Relaxed structures from a DFT study of an adlayer of C6H6 on Mo/N-terminated β-Mo2N(001)

They can include metastable forms and reference structures, such as a clean host or a free molecule. Learned potentials proposed many of the starting structures, and made any amorphous part.

A slab (C24H24Mo72N36), relaxed in rev-vdW-DF2 with the first 72 atoms held:
156
Lattice="12.0037 0 0 -3.0009 9.0027 0 0 0 30" pbc="T T F"
Mo 1.511 1.5 6
Mo 7.512 1.5 6
Mo -1.49 4.501 6
Mo 4.511 4.501 6
Mo 1.51 7.502 6
Mo 7.512 7.502 6
N 0.01 0 6.094
N 6.012 0 6.094
N 3.011 3.001 6.094
N 9.013 3.001 6.094
N 0.01 6.002 6.094
N 6.012 6.002 6.094
Mo 4.511 1.5 6.189
Mo 10.513 1.5 6.189
Mo 1.511 4.501 6.189
Mo 7.512 4.501 6.189
Mo -1.49 7.502 6.189
Mo 4.511 7.502 6.189
Mo 3.011 0 7.997
Mo 9.013 0 7.997
Mo 0.01 3.001 7.997
Mo 6.012 3.001 7.997
Mo 3.011 6.002 7.997
Mo 9.013 6.002 7.997
N 1.511 1.5 8.091
N 7.512 1.5 8.091
N -1.49 4.501 8.091
N 4.511 4.501 8.091
N 1.51 7.502 8.091
N 7.512 7.502 8.091
Mo 0.01 0 8.185
Mo 6.012 0 8.185
Mo 3.011 3.001 8.185
Mo 9.013 3.001 8.185
Mo 0.01 6.002 8.185
Mo 6.012 6.002 8.185
Mo 4.511 1.5 9.993
Mo 10.513 1.5 9.993
Mo 1.511 4.501 9.993
Mo 7.512 4.501 9.993
Mo -1.49 7.502 9.993
Mo 4.511 7.502 9.993
N 3.011 0 10.088
N 9.013 0 10.088
N 0.01 3.001 10.088
N 6.012 3.001 10.088
N 3.011 6.002 10.088
N 9.013 6.002 10.088
Mo 1.511 1.5 10.182
Mo 7.512 1.5 10.182
Mo -1.49 4.501 10.182
Mo 4.511 4.501 10.182
Mo 1.51 7.502 10.182
Mo 7.512 7.502 10.182
Mo 0.01 0 11.99
Mo 6.012 0 11.99
Mo 3.011 3.001 11.99
Mo 9.013 3.001 11.99
Mo 0.01 6.002 11.99
Mo 6.012 6.002 11.99
N 4.511 1.5 12.084
N 10.513 1.5 12.084
N 1.511 4.501 12.084
N 7.512 4.501 12.084
N -1.49 7.502 12.084
N 4.511 7.502 12.084
Mo 3.011 0 12.178
Mo 9.013 0 12.178
Mo 0.01 3.001 12.178
Mo 6.012 3.001 12.178
Mo 3.011 6.002 12.178
Mo 9.013 6.002 12.178
N 5.985 0.016 14
N 11.981 0.003 14.005
N 3.001 3.012 14.044
N -0.001 5.989 14.035
Mo 1.506 7.495 13.987
Mo 1.472 1.54 14.126
Mo 7.516 1.472 14.13
N 9.021 3.009 14.099
N 6.007 6 14.074
Mo 4.519 1.518 14.226
Mo 10.541 1.54 14.237
Mo 4.536 4.481 14.183
Mo 7.495 4.492 14.233
Mo -1.498 7.491 14.22
Mo 4.496 7.517 14.184
Mo 7.51 7.481 14.159
Mo -1.455 4.49 14.273
Mo 1.468 4.467 14.264
Mo 3.069 6.087 15.927
Mo -0.023 8.964 15.882
Mo 6.072 3.006 15.959
N 1.514 7.507 16.033
Mo -2.911 8.961 16.029
Mo 0.043 3.02 16.095
Mo 2.959 3.04 16.117
Mo 8.907 3.098 16.147
Mo -0.108 6.12 16.144
Mo 3.115 8.937 16.081
Mo 5.961 8.884 16.106
N 1.53 1.481 16.214
N 7.559 1.464 16.203
Mo 5.917 5.96 16.166
Mo 9.108 6.124 16.174
N 7.524 7.482 16.237
N 4.46 4.455 16.292
N -1.479 4.484 16.396
C 7.294 3.587 17.748
C 3.685 7.535 17.747
C 5.146 7.501 17.75
C -0.624 7.667 17.696
C -2.089 7.703 17.778
H -0.105 8.694 17.835
H 6.422 2.801 17.884
H 3.17 6.523 17.93
C 6.787 4.958 18.048
H 7.697 5.6 17.989
H 5.572 6.488 18.021
H -2.555 8.743 17.968
H 1.719 4.755 18.099
C 1.708 3.68 18.252
H 9.094 2.408 18.422
C 0.1 6.605 18.401
C 5.892 8.554 18.428
C 3.017 8.662 18.386
C 0.439 3.056 18.524
H -0.469 3.672 18.51
C 2.916 3.008 18.615
H 3.859 3.562 18.643
H 1.163 6.776 18.578
C 9.267 6.752 18.64
H 1.951 8.58 18.6
C 8.321 3.15 18.706
H 6.928 8.34 18.695
H 8.254 6.995 18.962
C 0.413 1.826 19.195
C 8.156 0.397 19.322
C 6.791 0.483 19.275
C 2.835 1.768 19.282
C -0.596 5.9 19.443
H 11.451 1.395 19.476
C 6.331 5.011 19.471
C 1.604 1.192 19.588
H 3.758 1.294 19.626
C -1.954 5.974 19.553
H 5.506 5.653 19.804
H 6.267 1.169 19.946
C 8.203 3.55 20.008
H 1.564 0.252 20.143
H 8.709 0.958 20.073
H -0.013 5.341 20.178
C 7.061 4.328 20.407
H 9.536 5.474 20.369
H 8.923 3.22 20.762
H 6.81 4.405 21.468

A slab (C24H24Mo72N36), relaxed in rev-vdW-DF2 with the first 72 atoms held:
156
Lattice="12.0037 0 0 -3.0009 9.0027 0 0 0 30" pbc="T T F"
Mo 1.511 1.5 6
Mo 7.512 1.5 6
Mo -1.49 4.501 6
Mo 4.511 4.501 6
Mo 1.51 7.502 6
Mo 7.512 7.502 6
N 0.01 0 6.094
N 6.012 0 6.094
N 3.011 3.001 6.094
N 9.013 3.001 6.094
N 0.01 6.002 6.094
N 6.012 6.002 6.094
Mo 4.511 1.5 6.189
Mo 10.513 1.5 6.189
Mo 1.511 4.501 6.189
Mo 7.512 4.501 6.189
Mo -1.49 7.502 6.189
Mo 4.511 7.502 6.189
Mo 3.011 0 7.997
Mo 9.013 0 7.997
Mo 0.01 3.001 7.997
Mo 6.012 3.001 7.997
Mo 3.011 6.002 7.997
Mo 9.013 6.002 7.997
N 1.511 1.5 8.091
N 7.512 1.5 8.091
N -1.49 4.501 8.091
N 4.511 4.501 8.091
N 1.51 7.502 8.091
N 7.512 7.502 8.091
Mo 0.01 0 8.185
Mo 6.012 0 8.185
Mo 3.011 3.001 8.185
Mo 9.013 3.001 8.185
Mo 0.01 6.002 8.185
Mo 6.012 6.002 8.185
Mo 4.511 1.5 9.993
Mo 10.513 1.5 9.993
Mo 1.511 4.501 9.993
Mo 7.512 4.501 9.993
Mo -1.49 7.502 9.993
Mo 4.511 7.502 9.993
N 3.011 0 10.088
N 9.013 0 10.088
N 0.01 3.001 10.088
N 6.012 3.001 10.088
N 3.011 6.002 10.088
N 9.013 6.002 10.088
Mo 1.511 1.5 10.182
Mo 7.512 1.5 10.182
Mo -1.49 4.501 10.182
Mo 4.511 4.501 10.182
Mo 1.51 7.502 10.182
Mo 7.512 7.502 10.182
Mo 0.01 0 11.99
Mo 6.012 0 11.99
Mo 3.011 3.001 11.99
Mo 9.013 3.001 11.99
Mo 0.01 6.002 11.99
Mo 6.012 6.002 11.99
N 4.511 1.5 12.084
N 10.513 1.5 12.084
N 1.511 4.501 12.084
N 7.512 4.501 12.084
N -1.49 7.502 12.084
N 4.511 7.502 12.084
Mo 3.011 0 12.178
Mo 9.013 0 12.178
Mo 0.01 3.001 12.178
Mo 6.012 3.001 12.178
Mo 3.011 6.002 12.178
Mo 9.013 6.002 12.178
N 11.993 0.002 14.043
N 3.009 3.005 14.039
N 0.033 6.007 14.038
N 6.027 5.979 14.027
Mo 1.483 1.537 14.115
N 9.012 2.995 14.062
Mo -1.459 4.499 14.122
Mo 4.513 4.511 14.134
Mo 1.524 7.493 14.124
N 3.017 9.001 14.084
Mo 4.546 1.546 14.228
Mo 7.482 1.486 14.21
Mo 10.546 1.527 14.245
Mo 1.487 4.474 14.225
Mo -1.497 7.485 14.211
Mo 4.549 7.507 14.205
Mo 7.508 7.491 14.154
Mo 7.535 4.508 14.259
Mo 9.083 6.021 15.944
Mo -0.067 8.991 15.94
Mo 0.038 3.015 15.951
Mo 5.948 2.995 16
Mo 5.973 8.938 15.999
Mo 3.109 2.969 16.103
Mo 8.997 2.967 16.075
Mo -0.135 5.98 16.092
Mo 3.069 6.141 16.113
Mo 5.981 6.137 16.141
Mo -2.851 8.944 16.084
Mo 6.054 0.031 16.177
N 1.499 1.586 16.234
N 10.492 4.401 16.243
N 4.517 4.591 16.211
N 1.418 7.508 16.193
N 7.542 1.522 16.345
N 7.615 7.523 16.261
H 3.982 0.398 17.556
C 4.632 2.361 17.788
H 9.525 6.233 17.811
C -1.362 6.693 17.833
C 3.841 7.54 17.775
C 5.306 7.514 17.79
C -1.564 8.191 17.822
H -0.518 8.706 17.857
C 4.923 0.908 17.983
H 5.523 3.068 17.994
H 5.813 8.531 17.977
H 3.42 8.563 18.057
H 3.059 3.838 18.323
C 3.088 6.474 18.43
C 3.452 2.824 18.503
H 9.629 4.181 18.461
C 5.982 6.429 18.481
H 7.04 6.564 18.728
H 2.039 6.674 18.665
H 11.127 2.23 18.795
C 9.243 3.271 18.919
H 0.447 0.757 19.044
C -2.194 8.729 19.04
C 10.095 2.186 19.153
H 7.284 4.101 19.212
H -0.347 5.255 19.244
C -0.942 6.171 19.168
C 4.771 0.488 19.401
C 7.931 3.246 19.403
C 3.82 5.648 19.353
C 5.189 5.61 19.361
C 2.977 2.117 19.596
H 2.34 8.656 19.82
C 9.632 1.072 19.859
H 10.287 0.215 20.024
C 3.752 1.048 20.132
C 7.472 2.145 20.121
H 2.083 2.462 20.121
H 5.696 4.988 20.102
H 3.262 5.07 20.092
C -2.185 8 20.199
C 8.322 1.056 20.34
C -1.396 6.799 20.289
H 6.45 2.125 20.503
H 7.958 0.183 20.89
H 3.517 0.664 21.127
H -2.648 8.402 21.104
H -1.149 6.406 21.279

A slab (C24H24Mo72N36), relaxed in rev-vdW-DF2 with the first 72 atoms held:
156
Lattice="12.0037 0 0 -3.0009 9.0027 0 0 0 30" pbc="T T F"
Mo 1.511 1.5 6
Mo 7.512 1.5 6
Mo -1.49 4.501 6
Mo 4.511 4.501 6
Mo 1.51 7.502 6
Mo 7.512 7.502 6
N 0.01 0 6.094
N 6.012 0 6.094
N 3.011 3.001 6.094
N 9.013 3.001 6.094
N 0.01 6.002 6.094
N 6.012 6.002 6.094
Mo 4.511 1.5 6.189
Mo 10.513 1.5 6.189
Mo 1.511 4.501 6.189
Mo 7.512 4.501 6.189
Mo -1.49 7.502 6.189
Mo 4.511 7.502 6.189
Mo 3.011 0 7.997
Mo 9.013 0 7.997
Mo 0.01 3.001 7.997
Mo 6.012 3.001 7.997
Mo 3.011 6.002 7.997
Mo 9.013 6.002 7.997
N 1.511 1.5 8.091
N 7.512 1.5 8.091
N -1.49 4.501 8.091
N 4.511 4.501 8.091
N 1.51 7.502 8.091
N 7.512 7.502 8.091
Mo 0.01 0 8.185
Mo 6.012 0 8.185
Mo 3.011 3.001 8.185
Mo 9.013 3.001 8.185
Mo 0.01 6.002 8.185
Mo 6.012 6.002 8.185
Mo 4.511 1.5 9.993
Mo 10.513 1.5 9.993
Mo 1.511 4.501 9.993
Mo 7.512 4.501 9.993
Mo -1.49 7.502 9.993
Mo 4.511 7.502 9.993
N 3.011 0 10.088
N 9.013 0 10.088
N 0.01 3.001 10.088
N 6.012 3.001 10.088
N 3.011 6.002 10.088
N 9.013 6.002 10.088
Mo 1.511 1.5 10.182
Mo 7.512 1.5 10.182
Mo -1.49 4.501 10.182
Mo 4.511 4.501 10.182
Mo 1.51 7.502 10.182
Mo 7.512 7.502 10.182
Mo 0.01 0 11.99
Mo 6.012 0 11.99
Mo 3.011 3.001 11.99
Mo 9.013 3.001 11.99
Mo 0.01 6.002 11.99
Mo 6.012 6.002 11.99
N 4.511 1.5 12.084
N 10.513 1.5 12.084
N 1.511 4.501 12.084
N 7.512 4.501 12.084
N -1.49 7.502 12.084
N 4.511 7.502 12.084
Mo 3.011 0 12.178
Mo 9.013 0 12.178
Mo 0.01 3.001 12.178
Mo 6.012 3.001 12.178
Mo 3.011 6.002 12.178
Mo 9.013 6.002 12.178
N 3.007 2.979 13.986
N 9.009 2.979 13.986
N 0 6.023 14.025
N 6.002 6.023 14.025
N 0.01 0.001 14.056
N 6.011 0.001 14.055
Mo -1.495 4.502 14.077
Mo 4.507 4.502 14.077
Mo 1.529 1.453 14.194
Mo 7.53 1.453 14.194
Mo 1.516 4.516 14.236
Mo 7.518 4.516 14.236
Mo 1.522 7.516 14.182
Mo 7.524 7.517 14.182
Mo 4.454 1.465 14.255
Mo 10.456 1.465 14.255
Mo -1.456 7.536 14.263
Mo 4.545 7.536 14.263
Mo 0.099 3.109 16.019
Mo 2.928 3.095 16.022
Mo 6.101 3.108 16.018
Mo 8.93 3.095 16.021
Mo 3.047 0.04 16.098
Mo 9.049 0.04 16.098
Mo 0.056 5.932 16.064
Mo 2.935 5.883 16.061
Mo 6.058 5.933 16.064
Mo 8.937 5.883 16.062
Mo 5.907 0.071 16.159
Mo 11.909 0.072 16.159
N -1.478 4.481 16.152
N 4.524 4.481 16.151
N 1.502 1.496 16.294
N 7.503 1.496 16.293
N 1.51 7.47 16.274
N 7.513 7.471 16.273
H 2.67 3.397 17.836
H 8.67 3.396 17.835
C 2.316 4.553 17.843
C 8.316 4.552 17.843
C 0.8 4.421 17.887
C 6.8 4.421 17.886
H 0.291 5.469 17.984
H 6.291 5.469 17.983
H 4.783 1.94 18.07
H 10.79 1.944 18.073
C 4.642 0.866 18.154
C 10.647 0.87 18.156
C 3.302 0.413 18.428
C 9.306 0.417 18.426
H 2.513 1.167 18.474
H 8.517 1.171 18.473
C 5.758 0.064 18.569
C 11.762 0.066 18.57
H 0.714 0.56 18.743
H 6.715 0.559 18.737
C 0.11 8.168 19.037
C 6.111 8.17 19.027
C 0.301 3.743 19.101
C 6.3 3.741 19.098
H -0.752 3.463 19.171
H 5.247 3.462 19.167
C 2.973 4.758 19.177
C 8.972 4.756 19.178
H 3.955 5.234 19.227
H 9.954 5.231 19.228
C 2.494 7.837 19.216
C 8.495 7.837 19.213
H -0.898 7.854 19.299
H 5.102 7.854 19.282
C 1.202 7.382 19.431
C 7.201 7.382 19.422
H 3.321 7.258 19.626
H 9.32 7.257 19.625
H 7.034 6.44 19.942
H 1.036 6.441 19.954
C 1.104 3.575 20.198
C 7.101 3.572 20.195
C 2.396 4.215 20.281
C 8.394 4.212 20.28
H 6.71 3.047 21.07
H 0.713 3.05 21.073
H 2.889 4.282 21.255
H 8.886 4.277 21.255

A slab (C30H30Mo72N36), relaxed in rev-vdW-DF2 with the first 72 atoms held:
168
Lattice="12.0037 0 0 -3.0009 9.0027 0 0 0 30" pbc="T T F"
Mo 1.511 1.5 6
Mo 7.512 1.5 6
Mo -1.49 4.501 6
Mo 4.511 4.501 6
Mo 1.51 7.502 6
Mo 7.512 7.502 6
N 0.01 0 6.094
N 6.012 0 6.094
N 3.011 3.001 6.094
N 9.013 3.001 6.094
N 0.01 6.002 6.094
N 6.012 6.002 6.094
Mo 4.511 1.5 6.189
Mo 10.513 1.5 6.189
Mo 1.511 4.501 6.189
Mo 7.512 4.501 6.189
Mo -1.49 7.502 6.189
Mo 4.511 7.502 6.189
Mo 3.011 0 7.997
Mo 9.013 0 7.997
Mo 0.01 3.001 7.997
Mo 6.012 3.001 7.997
Mo 3.011 6.002 7.997
Mo 9.013 6.002 7.997
N 1.511 1.5 8.091
N 7.512 1.5 8.091
N -1.49 4.501 8.091
N 4.511 4.501 8.091
N 1.51 7.502 8.091
N 7.512 7.502 8.091
Mo 0.01 0 8.185
Mo 6.012 0 8.185
Mo 3.011 3.001 8.185
Mo 9.013 3.001 8.185
Mo 0.01 6.002 8.185
Mo 6.012 6.002 8.185
Mo 4.511 1.5 9.993
Mo 10.513 1.5 9.993
Mo 1.511 4.501 9.993
Mo 7.512 4.501 9.993
Mo -1.49 7.502 9.993
Mo 4.511 7.502 9.993
N 3.011 0 10.088
N 9.013 0 10.088
N 0.01 3.001 10.088
N 6.012 3.001 10.088
N 3.011 6.002 10.088
N 9.013 6.002 10.088
Mo 1.511 1.5 10.182
Mo 7.512 1.5 10.182
Mo -1.49 4.501 10.182
Mo 4.511 4.501 10.182
Mo 1.51 7.502 10.182
Mo 7.512 7.502 10.182
Mo 0.01 0 11.99
Mo 6.012 0 11.99
Mo 3.011 3.001 11.99
Mo 9.013 3.001 11.99
Mo 0.01 6.002 11.99
Mo 6.012 6.002 11.99
N 4.511 1.5 12.084
N 10.513 1.5 12.084
N 1.511 4.501 12.084
N 7.512 4.501 12.084
N -1.49 7.502 12.084
N 4.511 7.502 12.084
Mo 3.011 0 12.178
Mo 9.013 0 12.178
Mo 0.01 3.001 12.178
Mo 6.012 3.001 12.178
Mo 3.011 6.002 12.178
Mo 9.013 6.002 12.178
N 5.997 0.016 14.037
N 2.995 3.024 14.046
Mo 4.51 4.512 13.984
N 0.003 6.007 14.046
Mo 1.542 1.512 14.149
Mo 7.519 1.528 14.127
N 9.024 2.999 14.116
N 6.021 6.006 14.06
N -2.967 8.981 14.06
Mo 4.498 1.491 14.235
Mo 10.548 1.539 14.225
Mo 1.543 4.548 14.233
Mo 7.497 4.506 14.203
Mo 10.506 4.472 14.183
Mo 1.501 7.537 14.154
Mo 4.524 7.522 14.207
Mo 7.515 7.485 14.166
Mo -1.456 7.525 14.279
Mo 5.907 2.914 15.926
Mo 3.075 6.039 15.898
Mo 5.935 8.972 15.937
Mo -0.051 2.897 16.016
N 4.516 4.528 16.02
Mo 9.004 6.011 16.009
Mo 0.041 8.993 16.003
Mo 11.924 0.119 16.076
Mo 3.045 2.925 16.116
Mo 0.058 5.957 16.062
Mo 6.013 6.09 16.126
Mo 3.149 8.917 16.078
N 7.508 1.574 16.215
N 1.551 1.466 16.257
Mo 9.009 3.126 16.279
N -1.417 4.533 16.305
N 1.521 7.516 16.281
N 7.545 7.537 16.291
H 6.971 4.771 17.39
H 10.793 0.714 17.508
H 3.619 6.36 17.705
C 4.62 8.263 17.722
C 11.287 1.775 17.8
H 5.462 2.595 17.831
C 4.741 6.779 17.887
H 5.665 8.784 17.864
C 4.316 2.459 17.997
C 7.975 4.45 17.956
C 8.833 5.681 18.147
H 1.082 5.944 18.083
C 9.967 2.402 18.225
H 4.022 4.593 18.202
H 4.4 0.278 18.309
H 9.866 5.388 18.414
H 6.536 1.001 18.537
H 10.175 3.416 18.616
C 3.696 3.63 18.558
C 3.725 8.932 18.649
C 3.992 1.221 18.684
H 1.267 1.417 18.777
C 0.188 1.413 18.923
C 0.365 5.852 18.922
H -0.171 7.934 18.957
H 0.66 3.727 19.073
H 8.636 7.679 19.122
C 7.447 3.935 19.236
C 8.351 6.624 19.17
C 9.387 1.609 19.346
H 6.999 2.94 19.281
C 4.806 6.405 19.323
H 8.319 1.601 19.545
C 0.216 4.608 19.532
C -0.233 6.982 19.48
H 5.323 5.502 19.635
C 3.046 3.603 19.808
C 3.382 8.309 19.84
C 3.346 1.226 19.904
C 11.632 1.009 20.096
C 10.195 0.948 20.222
H 2.727 4.551 20.242
C 4.064 7.121 20.226
C 7.372 4.737 20.336
C 7.691 6.142 20.254
H 3.188 0.283 20.425
C 2.904 2.423 20.506
H 2.711 8.806 20.543
C -0.497 4.495 20.727
C -0.935 6.873 20.679
H 0.257 0.705 20.939
H 9.752 0.408 21.063
H 7.394 6.804 21.071
H -1.419 7.75 21.111
H -0.623 3.514 21.188
H 6.954 4.337 21.265
C -1.056 5.632 21.308
H 4.006 6.793 21.268
H 2.445 2.407 21.496
H -1.622 5.547 22.238

A slab (C30H30Mo72N36), relaxed in rev-vdW-DF2 with the first 72 atoms held:
168
Lattice="12.0037 0 0 -3.0009 9.0027 0 0 0 30" pbc="T T F"
Mo 1.511 1.5 6
Mo 7.512 1.5 6
Mo -1.49 4.501 6
Mo 4.511 4.501 6
Mo 1.51 7.502 6
Mo 7.512 7.502 6
N 0.01 0 6.094
N 6.012 0 6.094
N 3.011 3.001 6.094
N 9.013 3.001 6.094
N 0.01 6.002 6.094
N 6.012 6.002 6.094
Mo 4.511 1.5 6.189
Mo 10.513 1.5 6.189
Mo 1.511 4.501 6.189
Mo 7.512 4.501 6.189
Mo -1.49 7.502 6.189
Mo 4.511 7.502 6.189
Mo 3.011 0 7.997
Mo 9.013 0 7.997
Mo 0.01 3.001 7.997
Mo 6.012 3.001 7.997
Mo 3.011 6.002 7.997
Mo 9.013 6.002 7.997
N 1.511 1.5 8.091
N 7.512 1.5 8.091
N -1.49 4.501 8.091
N 4.511 4.501 8.091
N 1.51 7.502 8.091
N 7.512 7.502 8.091
Mo 0.01 0 8.185
Mo 6.012 0 8.185
Mo 3.011 3.001 8.185
Mo 9.013 3.001 8.185
Mo 0.01 6.002 8.185
Mo 6.012 6.002 8.185
Mo 4.511 1.5 9.993
Mo 10.513 1.5 9.993
Mo 1.511 4.501 9.993
Mo 7.512 4.501 9.993
Mo -1.49 7.502 9.993
Mo 4.511 7.502 9.993
N 3.011 0 10.088
N 9.013 0 10.088
N 0.01 3.001 10.088
N 6.012 3.001 10.088
N 3.011 6.002 10.088
N 9.013 6.002 10.088
Mo 1.511 1.5 10.182
Mo 7.512 1.5 10.182
Mo -1.49 4.501 10.182
Mo 4.511 4.501 10.182
Mo 1.51 7.502 10.182
Mo 7.512 7.502 10.182
Mo 0.01 0 11.99
Mo 6.012 0 11.99
Mo 3.011 3.001 11.99
Mo 9.013 3.001 11.99
Mo 0.01 6.002 11.99
Mo 6.012 6.002 11.99
N 4.511 1.5 12.084
N 10.513 1.5 12.084
N 1.511 4.501 12.084
N 7.512 4.501 12.084
N -1.49 7.502 12.084
N 4.511 7.502 12.084
Mo 3.011 0 12.178
Mo 9.013 0 12.178
Mo 0.01 3.001 12.178
Mo 6.012 3.001 12.178
Mo 3.011 6.002 12.178
Mo 9.013 6.002 12.178
N 2.991 3.019 14.042
Mo 4.513 4.506 13.973
N 0.002 6.006 13.988
N 6.014 0.013 14.061
N 9.026 2.99 14.12
Mo -1.487 4.51 14.051
N 6.018 6.006 14.053
Mo 1.473 7.517 14.07
N -2.969 8.981 14.056
Mo 1.555 1.494 14.181
Mo 4.545 1.549 14.206
Mo 7.548 1.492 14.227
Mo 1.514 4.541 14.249
Mo 7.531 4.552 14.193
Mo 4.52 7.545 14.229
Mo 7.491 7.507 14.199
Mo 10.535 1.491 14.254
Mo -1.494 7.48 14.282
Mo 5.956 3.048 15.903
Mo 3.055 6.06 15.919
Mo 9.02 0.016 16.007
Mo -0.072 2.907 15.998
N 4.513 4.588 16.018
Mo 8.969 5.923 15.991
Mo -0.021 0.126 16.094
Mo 5.919 0.109 16.119
Mo 3.049 2.929 16.073
N 10.496 4.425 16.144
Mo -0.034 6.004 16.121
Mo 6.041 6.153 16.134
N 1.531 7.447 16.145
Mo 8.866 2.918 16.236
Mo 0.043 8.924 16.157
N 1.563 1.505 16.304
N 7.576 7.583 16.335
N 7.454 1.427 16.372
H 6.862 4.487 17.316
H -1.397 6.301 17.581
C 4.614 2.506 17.691
H 3.707 0.697 17.787
C 4.819 1.035 17.847
H 5.583 3.102 17.823
H 3.329 7.696 17.824
H 11.464 0.79 17.916
C -0.608 1.979 17.915
C 7.823 4.12 17.902
C 3.538 6.572 17.982
C 9.929 2.265 18.124
C 8.679 5.349 18.101
C 5.053 6.524 18.082
C -0.383 6.466 18.159
C -0.194 7.948 18.225
H 9.673 4.978 18.43
H 5.338 5.495 18.431
H 9.946 3.319 18.476
H 3.389 4.148 18.572
H 0.865 8.046 18.574
C 3.725 3.113 18.683
H 1.155 2.71 19.122
H 6.414 8.001 19.113
H 1.678 0.628 19.197
C 0.142 2.303 19.165
H 6.928 2.543 19.211
C 7.317 3.563 19.171
C 8.242 6.248 19.189
H 8.55 7.297 19.18
C 5.468 7.465 19.161
C 5.088 0.674 19.267
H 8.402 1.125 19.35
C 9.424 1.5 19.3
H 1.915 5.793 19.337
C 2.895 6.273 19.286
C -1.018 8.589 19.283
H -0.343 4.723 19.532
C -0.484 5.805 19.453
H 2.746 8.853 19.536
C 3.594 2.491 19.912
C 4.416 1.371 20.24
C 7.237 4.337 20.292
C 7.606 5.728 20.27
C 4.705 7.536 20.29
C 10.251 1.374 20.377
C -0.443 1.982 20.353
C 3.501 6.746 20.412
C -1.268 7.899 20.428
C -0.858 6.525 20.558
H 2.984 2.961 20.688
H 7.352 6.357 21.125
H 5.025 8.157 21.133
H 6.835 3.905 21.213
H 9.905 0.882 21.291
H 4.524 1.083 21.29
H 0.085 2.157 21.296
H -1.807 8.377 21.252
H 3.039 6.608 21.394
H -0.954 6.024 21.525
